Relaxed structures from a DFT study of an ordered monolayer of the silanetriol C7H10O3Si (O-H* + R-Si(OH)3 → O-Si(OH)2R* + H2O, R = benzyl) on α-cristobalite SiO2(101) with 4.9 single silanols per nm²

They can include metastable forms, forms that only their symmetry keeps from distorting, and reference structures, such as a clean host or a free molecule. Many lattices were held, and may come from another functional. Learned potentials proposed many of the starting structures, and made any amorphous part.

A free molecule (7 C, 10 H, 3 O and 1 Si atoms), relaxed in rev-vdW-DF2:
21
pbc="F F F"
O -0.299 -0.397 -3.769
Si 0.058 0.108 -2.239
O -0.999 1.348 -1.937
O 1.645 0.55 -2.196
C -0.095 -1.232 -0.939
C -0.034 -0.64 0.446
C 1.198 -0.384 1.068
C 1.253 0.21 2.329
C 0.077 0.568 2.992
C -1.155 0.324 2.383
C -1.208 -0.275 1.123
H -1.199 -0.227 -4.092
H -1.067 1.654 -1.017
H 1.954 1.215 -2.833
H 0.716 -1.961 -1.098
H -1.05 -1.759 -1.096
H 2.123 -0.648 0.548
H 2.222 0.395 2.796
H 0.121 1.032 3.979
H -2.082 0.593 2.894
H -2.178 -0.475 0.657

A free molecule (7 C, 10 H, 3 O and 1 Si atoms), relaxed in rev-vdW-DF2:
21
pbc="F F F"
O 1.369 1.153 -2.031
Si 0.001 0.243 -2.235
O 0.005 -0.324 -3.771
O -1.372 1.146 -2.036
C 0.004 -1.222 -1.065
C 0.001 -0.71 0.35
C 1.205 -0.421 1.015
C 1.204 0.129 2.297
C -0.002 0.406 2.944
C -1.207 0.12 2.298
C -1.204 -0.43 1.015
H 1.538 1.548 -1.16
H 0 0.311 -4.505
H -1.548 1.536 -1.164
H -0.885 -1.84 -1.269
H 0.896 -1.835 -1.267
H 2.155 -0.642 0.519
H 2.152 0.337 2.798
H -0.004 0.834 3.948
H -2.157 0.321 2.799
H -2.152 -0.659 0.52

A free molecule (7 C, 10 H, 3 O and 1 Si atoms), relaxed in rev-vdW-DF2:
21
pbc="F F F"
O -0.838 0.139 -3.687
Si -0.166 -0.239 -2.228
O 1.458 -0.538 -2.376
O -1.02 -1.563 -1.744
C -0.301 1.153 -0.978
C -0.1 0.637 0.423
C 1.186 0.508 0.97
C 1.369 -0.02 2.248
C 0.272 -0.439 3.003
C -1.012 -0.321 2.47
C -1.195 0.211 1.192
H -0.257 0.539 -4.352
H 1.73 -1.407 -2.715
H -1.039 -1.736 -0.787
H 0.448 1.922 -1.229
H -1.296 1.613 -1.089
H 2.051 0.821 0.379
H 2.379 -0.106 2.656
H 0.417 -0.85 4.004
H -1.879 -0.637 3.053
H -2.206 0.313 0.786

A slab (14 C, 20 H, 20 O and 10 Si atoms), relaxed in rev-vdW-DF2 with the first 10 atoms held:
64
Lattice="3.7273 -3.173 0 5.4021 6.3459 0 0 0 36" pbc="T T F"
H 7.08 2.814 1
H 1.73 0.184 1.474
O 5.86 1.102 2.332
Si 6.589 2.542 2.355
Si 2.254 0.294 2.843
O 5.539 3.691 2.774
O 3.727 -0.357 2.898
Si 5.232 0.017 3.345
O 2.383 1.84 3.29
O 7.806 2.577 3.414
O 1.288 -0.492 3.897
Si 5.381 4.892 3.858
O 5.238 0.611 4.871
O 5.199 4.262 5.338
Si 4.805 0.36 6.421
O 4.148 -1.11 6.585
O 7.431 3.696 6.726
Si 5.951 4.365 6.777
O 3.699 1.462 6.882
O 0.713 -0.438 7.278
Si 3.463 -2.31 7.427
O 6.104 0.506 7.402
O 5.03 3.554 7.822
Si 3.627 2.751 7.881
O 3.255 -1.957 9.015
O 3.391 2.347 9.444
H 2.123 -0.427 9.732
H 5.586 -0.109 10.067
H 5.155 4.362 10.21
O 4.634 5.209 10.169
H 6.663 2.35 10.343
Si 3.742 -2.855 10.361
O 1.638 0.147 10.364
O 4.747 0.227 10.462
O 5.773 2.744 10.56
Si 4.411 1.805 10.673
H 7.407 4.224 11.819
C 3.106 -2.061 11.913
H 3.332 -0.986 11.891
H 2.501 1.79 12.191
C 3.517 2.216 12.244
H 3.361 3.314 12.195
H 5.464 4.821 12.669
H 6.222 1.981 12.966
C 3.5 -2.628 13.261
C 5.476 5.541 13.494
C 4.144 1.88 13.579
C 5.526 1.8 13.792
H 3.255 -0.705 14.204
C 3.493 -1.759 14.362
H 2.217 1.76 14.535
C 3.296 1.698 14.682
C 5.786 5.089 14.779
H 6.031 4.039 14.935
C 6.041 1.532 15.063
H 7.12 1.473 15.202
C 3.774 -2.211 15.651
C 5.772 5.968 15.864
C 3.805 1.449 15.956
C 5.184 1.36 16.151
H 3.753 -1.502 16.484
H 3.114 1.319 16.794
H 6.012 5.602 16.866
H 5.596 1.154 17.143

A slab (14 C, 20 H, 20 O and 10 Si atoms), relaxed in rev-vdW-DF2 with the first 10 atoms held:
64
Lattice="3.7273 -3.173 0 5.4021 6.3459 0 0 0 36" pbc="T T F"
H 7.08 2.814 1
H 1.73 0.184 1.474
O 5.86 1.102 2.332
Si 6.589 2.542 2.355
Si 2.254 0.294 2.843
O 5.539 3.691 2.774
O 3.727 -0.357 2.898
Si 5.232 0.017 3.345
O 2.383 1.84 3.29
O 7.806 2.577 3.414
O 1.29 -0.491 3.897
Si 5.383 4.893 3.86
O 5.221 0.6 4.873
O 5.204 4.28 5.345
Si 4.745 0.303 6.404
O 4.103 -1.18 6.526
O 7.366 3.678 6.836
Si 5.888 4.351 6.82
O 3.62 1.386 6.867
O 0.632 -0.468 7.373
O 6.02 0.437 7.412
Si 3.42 -2.311 7.472
O 4.926 3.507 7.79
Si 3.55 2.674 7.863
O 3.355 -1.882 9.048
O 3.389 2.209 9.418
H 1.278 0.442 9.801
H 4.514 0.866 10.096
O 6.414 3.875 10.134
H 5.494 4.247 10.122
H 6.931 2.296 10.248
Si 2.357 -1.52 10.358
O 1.946 0.052 10.403
O 7.444 1.446 10.379
O 5.009 0.223 10.653
Si 2.899 3.208 10.683
C 3.189 -2.062 11.927
H 4.246 -1.763 11.909
H 8.604 3.177 11.868
H 3.216 1.349 12.217
C 3.496 2.416 12.247
H 4.601 2.407 12.154
H 5.895 4.602 12.656
H 6.576 1.886 12.958
C 2.578 -1.658 13.251
C 6.599 4.786 13.474
C 3.128 3.002 13.589
C 6.557 1.181 13.796
H 4.513 -1.522 14.192
C 3.435 -1.449 14.342
H 3.366 1.093 14.556
C 3.132 2.149 14.703
C 6.098 5.095 14.741
H 5.021 5.172 14.89
C 6.262 1.66 15.075
H 6.031 2.716 15.213
C 2.938 -1.171 15.616
C 1.563 -1.062 15.819
C 2.852 2.624 15.983
C 6.274 0.8 16.173
H 3.639 -1.027 16.443
H 1.16 -0.829 16.809
H 2.869 1.931 16.829
H 6.043 1.184 17.17

A slab (14 C, 20 H, 20 O and 10 Si atoms), relaxed in rev-vdW-DF2 with the first 10 atoms held:
64
Lattice="3.7273 -3.173 0 5.4021 6.3459 0 0 0 36" pbc="T T F"
H 7.08 2.814 1
H 1.73 0.184 1.474
O 5.86 1.102 2.332
Si 6.589 2.542 2.355
Si 2.254 0.294 2.843
O 5.539 3.691 2.774
O 3.727 -0.357 2.898
Si 5.232 0.017 3.345
O 2.383 1.84 3.29
O 7.806 2.577 3.414
O 1.285 -0.488 3.892
Si 5.38 4.894 3.852
O 5.246 0.59 4.878
O 5.221 4.272 5.34
Si 4.953 0.498 6.478
O 7.583 3.871 6.532
Si 6.094 4.494 6.698
O 4.292 -0.912 6.899
O 3.907 1.67 6.896
O 0.844 -0.29 7.116
O 6.336 0.726 7.323
Si 3.538 -2.238 7.42
Si 3.819 2.961 7.881
O 5.249 3.754 7.874
O 3.091 -2.195 8.988
O 3.562 2.616 9.45
H 5.705 4.494 9.695
H 3.307 0.032 10.21
H 6.666 1.457 10.17
H 1.67 1.711 10.218
Si 3.714 -2.854 10.399
O 4.272 0.213 10.352
O 1.594 0.737 10.364
O 5.282 5.03 10.398
O 6.053 2.158 10.471
Si 4.457 1.83 10.639
H 2.644 -1.142 11.801
H 7.174 3.683 11.782
C 2.783 -2.231 11.881
H 3.909 3.633 12.08
H 2.65 2.411 12.154
C 3.746 2.544 12.201
H 5.385 4.863 12.881
H 6.352 2.147 13.099
C 3.343 -2.554 13.25
C 4.237 2.127 13.566
C 5.395 5.665 13.623
C 5.598 2.011 13.879
H 3.11 -0.528 13.96
C 3.393 -1.549 14.225
H 2.236 2.034 14.368
C 3.301 1.948 14.594
C 5.774 5.376 14.935
C 6.009 1.751 15.188
H 6.052 4.355 15.199
H 7.074 1.673 15.41
C 3.764 -1.836 15.541
C 0.385 0.036 15.902
C 3.708 1.696 15.904
C 5.067 1.602 16.207
H 3.778 -1.03 16.278
H 2.953 1.579 16.686
H 0.675 -0.197 16.93
H 5.396 1.406 17.232

A slab (7 C, 12 H, 18 O and 9 Si atoms), relaxed in rev-vdW-DF2 with the first 10 atoms held:
46
Lattice="3.7273 -3.173 0 5.4021 6.3459 0 0 0 36" pbc="T T F"
H 7.08 2.814 1
H 1.73 0.184 1.474
O 5.86 1.102 2.332
Si 6.589 2.542 2.355
Si 2.254 0.294 2.843
O 5.539 3.691 2.774
O 3.727 -0.357 2.898
Si 5.232 0.017 3.345
O 2.383 1.84 3.29
O 7.806 2.577 3.414
O 1.288 -0.5 3.896
Si 5.375 4.886 3.869
O 5.274 0.65 4.849
O 5.157 4.278 5.36
O 4.056 -1.062 6.44
Si 4.762 0.393 6.369
O 3.695 1.548 6.788
O 7.329 3.732 6.795
Si 5.863 4.432 6.825
O 0.619 -0.358 7.264
Si 3.396 -2.209 7.392
O 6.002 0.491 7.43
Si 3.56 2.764 7.862
O 4.91 3.668 7.91
O 3.199 -1.772 8.936
H 3.653 -1.037 9.419
O 3.304 2.191 9.362
H 5.607 5.06 10.248
H 6.051 2.676 10.502
O 4.231 0.039 10.619
Si 3.882 1.643 10.786
H 5.018 -0.362 11.078
H 3.491 -2.274 11.315
C 5.31 5.098 11.301
C 5.389 2.567 11.38
O 2.582 1.822 11.827
C 8.818 3.163 11.913
C 5.146 3.907 12.022
H 2.108 1.008 12.088
H 5.918 1.902 12.09
C 8.444 3.233 13.257
C 4.753 3.99 13.368
H 2.857 -2.143 13.728
H 4.617 3.068 13.942
C 4.546 5.225 13.984
H 7.973 2.091 15.033

A slab (7 C, 12 H, 18 O and 9 Si atoms), relaxed in rev-vdW-DF2 with the first 10 atoms held:
46
Lattice="3.7273 -3.173 0 5.4021 6.3459 0 0 0 36" pbc="T T F"
H 7.08 2.814 1
H 1.73 0.184 1.474
O 5.86 1.102 2.332
Si 6.589 2.542 2.355
Si 2.254 0.294 2.843
O 5.539 3.691 2.774
O 3.727 -0.357 2.898
Si 5.232 0.017 3.345
O 2.383 1.84 3.29
O 7.806 2.577 3.414
O 1.286 -0.495 3.896
Si 5.379 4.886 3.864
O 5.242 0.659 4.849
O 5.201 4.247 5.347
Si 4.756 0.438 6.385
O 4.046 -1.013 6.499
O 3.702 1.594 6.842
O 7.384 3.72 6.83
Si 5.919 4.424 6.802
O 0.73 -0.35 7.161
Si 3.469 -2.247 7.388
O 6.028 0.572 7.402
Si 3.578 2.848 7.881
O 4.941 3.731 7.898
O 3.392 -1.895 8.984
O 3.268 2.408 9.408
H 4.153 -2.248 9.53
H 2.243 -0.627 9.795
H 5.234 0.324 9.789
O 1.951 0.243 10.171
O 4.636 0.383 10.557
Si 3.234 1.227 10.567
H 7.444 1.279 11.399
H 5.743 5.757 11.97
C 4.453 4.035 12.092
H 5.836 -0.619 12.274
C 3.029 1.948 12.266
C 5.59 4.774 12.42
C 4.234 2.769 12.657
H 2.885 1.106 12.966
C 6.528 4.262 13.319
H 2.022 -1.509 13.57
C 5.18 2.27 13.565
C 6.317 3.007 13.895
H 5.025 1.284 14.014
H 7.048 2.592 14.593

A slab (7 C, 12 H, 18 O and 9 Si atoms), relaxed in rev-vdW-DF2 with the first 10 atoms held:
46
Lattice="3.7273 -3.173 0 5.4021 6.3459 0 0 0 36" pbc="T T F"
H 7.08 2.814 1
H 1.73 0.184 1.474
O 5.86 1.102 2.332
Si 6.589 2.542 2.355
Si 2.254 0.294 2.843
O 5.539 3.691 2.774
O 3.727 -0.357 2.898
Si 5.232 0.017 3.345
O 2.383 1.84 3.29
O 7.806 2.577 3.414
O 1.287 -0.499 3.897
Si 5.377 4.886 3.87
O 5.255 0.669 4.839
O 5.175 4.278 5.368
O 3.919 -1.042 6.315
Si 4.668 0.405 6.331
O 3.611 1.579 6.726
Si 5.79 4.445 6.869
O 7.261 3.76 6.988
O 0.558 -0.337 7.284
Si 3.387 -2.152 7.382
O 5.886 0.478 7.413
Si 3.44 2.748 7.85
O 4.785 3.693 7.918
O 3.495 -1.498 8.871
O 3.193 2.135 9.326
H 3.826 -2.048 9.614
H 5.859 2.877 9.984
H 1.73 -0.624 10.083
H 4.69 5.408 10.464
O 5.532 2.232 10.64
Si 3.87 2.141 10.834
C 1.264 -0.258 11.003
H 3.971 -0.28 11.151
C 5.294 5.923 11.218
H 6.523 0.958 11.284
C 3.545 0.55 11.736
O 3.28 3.378 11.708
C 2.071 0.357 11.976
C 8.424 3.208 12.396
H 7.352 3.078 12.558
H 4.099 0.585 12.69
C 1.462 0.813 13.152
C 3.817 -2.518 13.36
H 2.074 1.307 13.913
H 3.362 -2.149 14.283
